Relaxed structures: P6/mmm SrPd5(0001) on P42/m La2Pd2O5(110)

2 cells of SrPd5(0001) on 1 of La2Pd2O5(110), with [11-20] along [001]; the film is strained by +4.2% and +1.2% in the plane and −2.0% along its normal. The learned potential PET-MAD placed the film on the substrate, for up to three pairs of terminations. DFT then relaxed up to 6 Å on each side of the interface, with the rest of the substrate held and the rest of the film rigid, and the same atoms of each slab alone.

The interface (20 La, 50 O, 50 Pd and 6 Sr atoms), relaxed in r2SCAN+rVV10:
126
Lattice="5.6108 0 0 0 9.4439 0 0 0 48" pbc="T T F"
O 1.453 3.623 6.536
O 4.158 3.625 6.536
La 5.61 8.304 6.69
Pd 2.804 5.053 6.93
O 1.409 6.567 7.315
O 4.201 6.567 7.311
La 2.806 1.966 7.564
Pd 0 3.375 7.867
O 1.38 9.398 8.064
O 4.235 9.397 8.073
Pd 5.609 6.077 8.715
La 2.805 7.661 9.025
O 1.378 2.851 9.317
O 4.235 2.854 9.317
Pd 2.804 4.278 9.696
La 0.001 0.751 9.986
O 1.435 5.715 10.135
O 4.174 5.717 10.134
O 1.434 8.496 11.105
O 4.178 8.498 11.107
La -0.001 3.983 11.253
Pd 2.805 0.453 11.633
O 1.36 1.863 12.016
O 4.251 1.863 12.016
La 2.805 6.471 12.242
Pd 0 8.094 12.529
O 1.403 4.722 12.982
O 4.208 4.722 12.982
Pd 0 1.349 13.435
La 2.805 2.973 13.723
O 1.36 7.581 13.948
O 4.251 7.581 13.948
Pd 2.805 8.991 14.332
La 0 5.462 14.731
O 1.445 0.966 14.845
O 4.165 0.966 14.845
O 1.445 3.756 15.841
O 4.165 3.756 15.841
La 0 8.704 15.956
Pd 2.805 5.175 16.355
O 1.36 6.585 16.738
O 4.251 6.585 16.738
La 2.805 1.748 16.964
Pd 0 3.372 17.251
O 1.403 0 17.704
O 4.208 0 17.704
Pd 0 6.072 18.157
La 2.805 7.695 18.444
O 1.36 2.859 18.67
O 4.251 2.859 18.67
Pd 2.805 4.269 19.054
La 0 0.74 19.453
O 1.445 5.688 19.567
O 4.165 5.688 19.567
O 1.445 8.478 20.563
O 4.165 8.478 20.563
La 0 3.982 20.678
Pd 2.805 0.453 21.077
O 1.36 1.863 21.46
O 4.251 1.863 21.46
La 2.805 6.471 21.686
Pd 0 8.094 21.973
O 1.403 4.722 22.426
O 4.208 4.722 22.426
Pd 0 1.349 22.879
La 2.805 2.973 23.166
O 1.36 7.581 23.392
O 4.251 7.581 23.392
Pd 2.805 8.991 23.776
La 0.003 5.488 24.153
O 1.431 0.946 24.296
O 4.183 0.942 24.297
O 1.469 3.798 25.227
O 4.16 3.792 25.23
La 0.01 8.671 25.493
Pd 2.816 5.208 25.795
O 1.398 6.617 26.246
O 4.239 6.615 26.246
La 2.818 1.687 26.335
Pd 0.012 3.409 26.593
O 1.413 9.437 27.262
O 4.226 9.438 27.265
Pd 0.015 6.024 27.635
O 1.423 2.872 27.932
O 4.215 2.869 27.933
La 2.82 7.649 28.038
Pd 2.821 4.256 28.431
La 0.018 1.169 28.77
O 4.187 5.648 28.983
O 1.455 5.654 28.989
Pd 0.073 6.991 30.61
Pd 2.866 2.158 30.695
Pd 1.485 4.595 30.843
Pd 4.229 4.615 30.83
Pd 1.517 9.208 30.874
Pd 4.219 9.197 30.888
Sr 2.872 6.901 32.848
Sr 0.067 2.178 32.898
Pd 2.878 3.702 32.905
Pd 0.058 5.413 32.916
Pd 0.077 8.361 32.942
Pd 2.867 0.729 32.952
Pd 1.478 4.553 35.037
Pd 4.275 4.55 35.041
Pd 1.475 9.264 35.045
Pd 4.278 9.264 35.041
Pd 2.878 2.197 35.092
Pd 0.07 6.896 35.093
Sr 0.07 2.187 37.094
Sr 2.876 6.909 37.094
Pd 2.877 0.607 37.193
Pd 2.876 3.769 37.193
Pd 0.072 5.329 37.193
Pd 0.071 8.491 37.193
Pd 2.88 2.189 39.313
Pd 1.475 4.548 39.323
Pd 4.283 4.547 39.325
Pd 0.074 6.911 39.313
Pd 1.477 9.269 39.325
Pd 4.28 9.27 39.323
Sr 0.07 2.188 41.139
Sr 2.875 6.91 41.139
Pd 2.88 0.645 41.483
Pd 2.874 3.737 41.483
Pd 0.075 5.367 41.483
Pd 0.069 8.459 41.483

The strained slab of P6/mmm SrPd5(0001) alone (30 Pd and 6 Sr atoms), relaxed in r2SCAN+rVV10:
36
Lattice="5.6108 0 0 0 9.4439 0 0 0 24" pbc="T T F"
Pd 2.917 2.195 6.664
Pd 1.514 4.556 6.696
Pd 4.319 4.557 6.697
Pd 0.111 6.917 6.664
Pd 1.513 9.279 6.697
Pd 4.32 9.278 6.696
Sr 0.111 2.195 8.623
Sr 2.916 6.917 8.623
Pd 2.917 0.634 8.819
Pd 2.916 3.756 8.819
Pd 0.111 5.356 8.819
Pd 0.11 8.477 8.819
Pd 2.915 2.195 10.932
Pd 1.513 4.556 10.921
Pd 4.319 4.556 10.921
Pd 0.11 6.917 10.932
Pd 1.513 9.278 10.921
Pd 4.319 9.278 10.921
Sr 0.109 2.193 12.961
Sr 2.914 6.915 12.961
Pd 2.916 0.613 13.06
Pd 2.915 3.776 13.06
Pd 0.111 5.335 13.06
Pd 0.11 8.498 13.06
Pd 2.919 2.195 15.18
Pd 1.514 4.554 15.19
Pd 4.322 4.554 15.191
Pd 0.113 6.917 15.18
Pd 1.516 9.276 15.191
Pd 4.319 9.277 15.19
Sr 0.108 2.194 17.006
Sr 2.914 6.916 17.006
Pd 2.919 0.651 17.35
Pd 2.913 3.744 17.35
Pd 0.114 5.373 17.35
Pd 0.107 8.466 17.35

The interface (20 La, 50 O, 50 Pd and 6 Sr atoms), relaxed in r2SCAN+rVV10:
126
Lattice="5.6108 0 0 0 9.4439 0 0 0 48" pbc="T T F"
O 1.453 3.623 6.526
O 4.158 3.625 6.526
La 5.61 8.304 6.68
Pd 2.804 5.053 6.92
O 1.409 6.567 7.305
O 4.201 6.567 7.301
La 2.806 1.966 7.554
Pd 0 3.375 7.857
O 1.38 9.398 8.054
O 4.235 9.397 8.063
Pd 5.609 6.077 8.705
La 2.805 7.661 9.015
O 1.378 2.851 9.307
O 4.235 2.854 9.307
Pd 2.804 4.278 9.686
La 0.001 0.751 9.976
O 1.435 5.715 10.125
O 4.174 5.717 10.124
O 1.434 8.496 11.095
O 4.178 8.498 11.097
La -0.001 3.983 11.243
Pd 2.805 0.453 11.623
O 1.36 1.863 12.006
O 4.251 1.863 12.006
La 2.805 6.471 12.232
Pd 0 8.094 12.519
O 1.403 4.722 12.972
O 4.208 4.722 12.972
Pd 0 1.349 13.425
La 2.805 2.973 13.713
O 1.36 7.581 13.938
O 4.251 7.581 13.938
Pd 2.805 8.991 14.322
La 0 5.462 14.721
O 1.445 0.966 14.835
O 4.165 0.966 14.835
O 1.445 3.756 15.831
O 4.165 3.756 15.831
La 0 8.704 15.946
Pd 2.805 5.175 16.345
O 1.36 6.585 16.728
O 4.251 6.585 16.728
La 2.805 1.748 16.954
Pd 0 3.372 17.241
O 1.403 0 17.694
O 4.208 0 17.694
Pd 0 6.072 18.147
La 2.805 7.695 18.434
O 1.36 2.859 18.66
O 4.251 2.859 18.66
Pd 2.805 4.269 19.044
La 0 0.74 19.443
O 1.445 5.688 19.557
O 4.165 5.688 19.557
O 1.445 8.478 20.553
O 4.165 8.478 20.553
La 0 3.982 20.668
Pd 2.805 0.453 21.067
O 1.36 1.863 21.45
O 4.251 1.863 21.45
La 2.805 6.471 21.676
Pd 0 8.094 21.963
O 1.403 4.722 22.416
O 4.208 4.722 22.416
Pd 0 1.349 22.869
La 2.805 2.973 23.156
O 1.36 7.581 23.382
O 4.251 7.581 23.382
Pd 2.805 8.991 23.766
La 5.603 5.468 24.156
O 1.443 0.96 24.29
O 4.172 0.957 24.28
O 1.422 3.755 25.266
O 4.137 3.76 25.272
La 0.021 8.698 25.413
Pd 2.78 5.182 25.757
O 1.356 6.607 26.142
O 4.224 6.59 26.142
La 2.808 1.759 26.38
Pd 5.587 3.416 26.686
O 4.235 0.031 27.169
O 1.419 9.436 27.255
Pd 5.603 6.083 27.578
La 2.867 7.617 27.848
O 1.394 2.901 28.027
O 4.21 2.915 28.123
Pd 2.776 4.345 28.473
La 5.601 1.073 28.749
O 1.476 5.835 28.883
O 4.211 5.716 29.01
Pd 1.811 2.287 30.734
Pd 4.189 7.06 30.735
Pd 3.895 0.385 30.759
Sr 4.458 3.913 30.936
Pd 1.528 5.251 30.881
Sr 1.367 8.328 31.563
Pd 0.039 1.395 32.793
Pd 2.861 1.375 33.023
Pd 1.48 3.716 33.014
Pd 0.036 6.042 33.003
Pd 2.899 6.047 33.036
Pd 4.246 8.427 33.017
Pd 4.355 0.626 35.1
Pd 1.393 2.087 35.107
Pd 1.459 5.302 35.147
Pd 4.312 6.875 35.148
Sr 4.247 3.73 35.168
Sr 1.513 8.433 35.355
Pd 0.075 1.355 37.271
Pd 2.877 1.356 37.268
Pd 1.474 3.72 37.265
Pd 0.071 6.078 37.268
Pd 2.88 6.077 37.271
Pd 4.28 8.442 37.265
Pd 4.28 0.571 39.382
Pd 1.48 2.154 39.382
Pd 1.475 5.293 39.382
Pd 4.286 6.876 39.382
Sr 4.282 3.723 39.507
Sr 1.477 8.445 39.507
Pd 0.073 1.357 41.514
Pd 2.876 1.361 41.518
Pd 1.478 3.723 41.54
Pd 0.07 6.083 41.518
Pd 2.879 6.08 41.514
Pd 4.283 8.445 41.54

The strained slab of P6/mmm SrPd5(0001) alone (30 Pd and 6 Sr atoms), relaxed in r2SCAN+rVV10:
36
Lattice="5.6108 0 0 0 9.4439 0 0 0 24" pbc="T T F"
Pd 4.074 0.54 6.637
Pd 1.704 2.256 6.637
Pd 1.701 5.259 6.638
Pd 4.077 6.974 6.637
Sr 4.415 3.757 7.01
Sr 1.364 8.479 7.01
Pd 0.083 1.396 8.73
Pd 0.084 6.118 8.732
Pd 1.5 3.757 8.835
Pd 4.278 8.479 8.833
Pd 2.888 1.396 8.874
Pd 2.889 6.118 8.873
Pd 4.348 0.62 10.939
Pd 1.429 2.169 10.94
Pd 1.432 5.343 10.94
Pd 4.345 6.893 10.939
Sr 4.252 3.756 11.052
Sr 1.524 8.477 11.052
Pd 0.085 1.391 13.079
Pd 2.886 1.392 13.076
Pd 1.484 3.756 13.073
Pd 0.081 6.114 13.076
Pd 2.89 6.113 13.079
Pd 4.289 8.478 13.073
Pd 4.29 0.607 15.19
Pd 1.49 2.19 15.19
Pd 1.484 5.329 15.19
Pd 4.295 6.912 15.19
Sr 4.292 3.759 15.316
Sr 1.486 8.481 15.316
Pd 0.083 1.393 17.322
Pd 2.885 1.397 17.326
Pd 1.487 3.759 17.349
Pd 0.08 6.119 17.326
Pd 2.888 6.115 17.322
Pd 4.293 8.481 17.349

The interface (20 La, 50 O, 50 Pd and 6 Sr atoms), relaxed in r2SCAN+rVV10:
126
Lattice="5.6108 0 0 0 9.4439 0 0 0 50.4" pbc="T T F"
La 5.61 5.403 7.198
O 1.379 3.662 7.809
O 4.235 3.664 7.808
Pd 2.806 5.02 8.302
O 1.386 6.418 8.706
O 4.229 6.42 8.703
La 2.805 1.714 9.04
Pd 0 3.331 9.294
O 1.459 0.063 9.717
O 4.153 0.066 9.722
Pd 5.61 6.051 10.185
La 2.808 7.794 10.354
O 1.374 2.885 10.7
O 4.239 2.888 10.7
Pd 2.805 4.304 11.067
La 0.002 0.679 11.365
O 1.433 5.707 11.568
O 4.176 5.708 11.568
O 1.452 8.47 12.565
O 4.162 8.474 12.565
La 5.61 3.951 12.689
Pd 2.805 0.453 13.067
O 1.36 1.863 13.45
O 4.251 1.863 13.45
La 2.805 6.471 13.676
Pd 0 8.094 13.963
O 1.403 4.722 14.416
O 4.208 4.722 14.416
Pd 0 1.349 14.869
La 2.805 2.973 15.156
O 1.36 7.581 15.382
O 4.251 7.581 15.382
Pd 2.805 8.991 15.766
La 0 5.462 16.165
O 1.445 0.966 16.279
O 4.165 0.966 16.279
O 1.445 3.756 17.275
O 4.165 3.756 17.275
La 0 8.704 17.39
Pd 2.805 5.175 17.788
O 1.36 6.585 18.172
O 4.251 6.585 18.172
La 2.805 1.748 18.398
Pd 0 3.372 18.685
O 1.403 0 19.138
O 4.208 0 19.138
Pd 0 6.072 19.591
La 2.805 7.695 19.878
O 1.36 2.859 20.104
O 4.251 2.859 20.104
Pd 2.805 4.269 20.488
La 0 0.74 20.887
O 1.445 5.688 21.001
O 4.165 5.688 21.001
O 1.445 8.478 21.997
O 4.165 8.478 21.997
La 0 3.982 22.111
Pd 2.805 0.453 22.511
O 1.36 1.863 22.894
O 4.251 1.863 22.894
La 2.805 6.471 23.12
Pd 0 8.094 23.407
O 1.403 4.722 23.86
O 4.208 4.722 23.86
Pd 0 1.349 24.313
La 2.805 2.973 24.6
O 1.36 7.581 24.826
O 4.251 7.581 24.826
Pd 2.805 8.991 25.21
La 0 5.521 25.564
O 1.44 0.96 25.723
O 4.171 0.96 25.723
O 1.453 3.796 26.652
O 4.156 3.796 26.651
La 5.61 8.72 26.951
Pd 2.804 5.175 27.248
O 1.383 6.574 27.667
O 4.226 6.575 27.666
La 2.804 1.577 27.851
Pd 5.609 3.41 27.983
O 1.457 9.337 28.599
O 4.152 9.338 28.599
Pd 5.609 6.071 29.043
O 1.41 2.94 29.368
O 4.197 2.941 29.367
La 2.804 7.76 29.4
Pd 2.803 4.317 29.867
O 4.214 5.634 30.45
O 1.392 5.633 30.451
La 5.609 3.525 31.063
Pd 2.801 3.588 32.52
Pd 1.395 6.015 32.523
Pd 4.204 6.015 32.519
Pd 5.604 8.348 32.478
Pd 1.412 1.205 32.573
Pd 4.183 1.203 32.562
Sr 2.795 8.366 34.568
Pd 5.597 0.441 34.692
Pd 2.808 2.098 34.693
Pd 2.805 5.22 34.679
Pd 5.601 6.775 34.66
Sr 0 3.607 34.855
Pd 1.399 1.259 36.805
Pd 4.202 1.26 36.809
Pd 2.8 3.632 36.83
Pd 1.395 5.993 36.814
Pd 4.207 5.992 36.817
Pd 5.606 8.342 36.817
Sr 5.605 3.625 38.853
Sr 2.799 8.347 38.853
Pd 5.606 0.485 38.952
Pd 2.801 2.045 38.952
Pd 2.8 5.207 38.952
Pd 5.606 6.767 38.952
Pd 1.401 1.263 41.084
Pd 4.204 1.264 41.083
Pd 2.804 3.627 41.072
Pd 1.399 5.986 41.083
Pd 4.207 5.985 41.084
Pd 5.609 8.349 41.072
Sr 5.604 3.625 42.898
Sr 2.799 8.347 42.898
Pd 5.603 0.453 43.242
Pd 2.804 2.083 43.242
Pd 2.798 5.175 43.242
Pd 5.609 6.804 43.242
